Relaxed structures: PbTiO3/CaSnO3 on Ba0.5Pb0.5TiO3(001)

Each layer is strained to the substrate's lattice, and an alloy is one ordered cell. In a superlattice, the layers' middles were held while the interfaces relaxed.

A superlattice of the two layers (Ca11O72Pb13Sn11Ti13), relaxed in r2SCAN:
120
Lattice="5.606 0 0 0 5.606 0 0 0 47.0928" pbc="T T T"
Ti 2.758 2.743 0.112
Sn 0.006 5.567 0.074
O 3.996 1.282 0.379
O 4.349 4.009 0.392
Ca 5.56 2.569 1.939
Ca 2.846 5.337 1.938
O 0.537 0.195 2.026
O 2.312 2.95 1.973
O 3.902 1.108 3.534
O 4.491 3.919 3.527
Sn 5.589 0.002 3.972
Sn 2.812 2.796 3.964
O 1.121 1.669 4.384
O 1.676 4.464 4.365
Ca 2.731 0.268 5.913
O 3.388 2.588 5.926
Ca 0.068 3.072 5.921
O 5.019 5.388 5.928
O 1.12 1.674 7.465
O 1.683 4.477 7.465
Sn 0 0 7.889
Sn 2.803 2.803 7.889
O 3.923 1.129 8.312
O 4.486 3.932 8.312
O 0.575 0.21 9.861
Ca 5.543 2.533 9.861
O 2.228 3.013 9.861
Ca 2.866 5.336 9.861
O 3.923 1.129 11.41
O 4.486 3.932 11.41
Sn 0 0 11.833
Sn 2.803 2.803 11.833
O 1.12 1.674 12.256
O 1.683 4.477 12.256
Ca 2.74 0.27 13.805
O 3.378 2.593 13.805
Ca 0.063 3.073 13.805
O 5.031 5.396 13.805
O 1.12 1.67 15.334
O 1.679 4.479 15.359
Sn 5.599 0.007 15.771
Sn 2.8 2.8 15.768
O 3.915 1.127 16.198
O 4.48 3.936 16.206
O 0.556 0.23 17.736
O 2.225 2.987 17.728
Ca 2.848 5.324 17.744
Ca 5.531 2.555 17.77
O 3.908 1.137 19.316
O 4.442 3.955 19.329
Sn 5.6 0.006 19.699
Sn 2.763 2.787 19.702
O 1.663 4.482 19.997
O 1.036 1.738 20.116
O 3.223 2.747 21.717
O 5.294 5.429 21.735
Pb 2.771 0.134 21.76
Ca 0.006 3.025 21.827
O 1.279 1.45 23.419
O 1.454 4.175 23.463
Ti 5.587 0.151 23.629
Ti 2.847 2.944 23.623
O 4.142 1.291 23.798
O 4.278 4.078 23.808
Pb 2.829 0.233 25.639
O 2.639 2.689 25.596
Pb 0.043 3.037 25.611
O 0.17 5.51 25.595
O 4.194 1.322 27.456
Ti 2.816 2.938 27.549
O 4.211 4.134 27.453
Ti 0.019 0.132 27.55
O 1.419 1.321 27.663
O 1.387 4.124 27.658
Pb 2.815 0.173 29.525
O 2.937 2.726 29.507
Pb 0.018 2.977 29.523
O 5.471 5.528 29.508
O 1.399 1.404 31.361
O 1.404 4.207 31.361
Ti 0 0 31.462
Ti 2.803 2.803 31.462
O 4.202 1.399 31.564
O 4.207 4.202 31.564
O 0.137 0 33.416
O 2.666 2.803 33.416
Pb 5.595 2.802 33.416
Pb 2.814 5.605 33.416
O 4.202 1.399 35.269
O 4.207 4.202 35.269
Ti 0 0 35.37
Ti 2.803 2.803 35.37
O 1.399 1.404 35.471
O 1.404 4.207 35.471
Pb 2.792 0.001 37.324
O 5.469 0 37.324
Pb 0.011 2.804 37.324
O 2.94 2.803 37.324
O 1.388 1.481 39.179
O 1.414 4.287 39.176
Ti 2.81 2.691 39.284
Ti 5.598 5.497 39.265
O 4.211 1.466 39.364
O 4.202 4.271 39.362
O 0.134 0.11 41.236
Pb 0.021 2.578 41.22
O 2.67 2.925 41.231
Pb 2.784 5.368 41.221
O 4.227 1.497 43.067
O 4.192 4.293 43.077
Ti 2.822 2.679 43.223
Ti 5.588 5.491 43.171
O 1.387 1.507 43.29
O 1.412 4.307 43.299
O 5.402 0.13 45.13
Pb 0.004 2.653 45.092
Pb 2.777 5.416 45.104
O 3.001 2.889 45.161
O 1.222 1.663 46.957
O 1.665 4.408 46.956
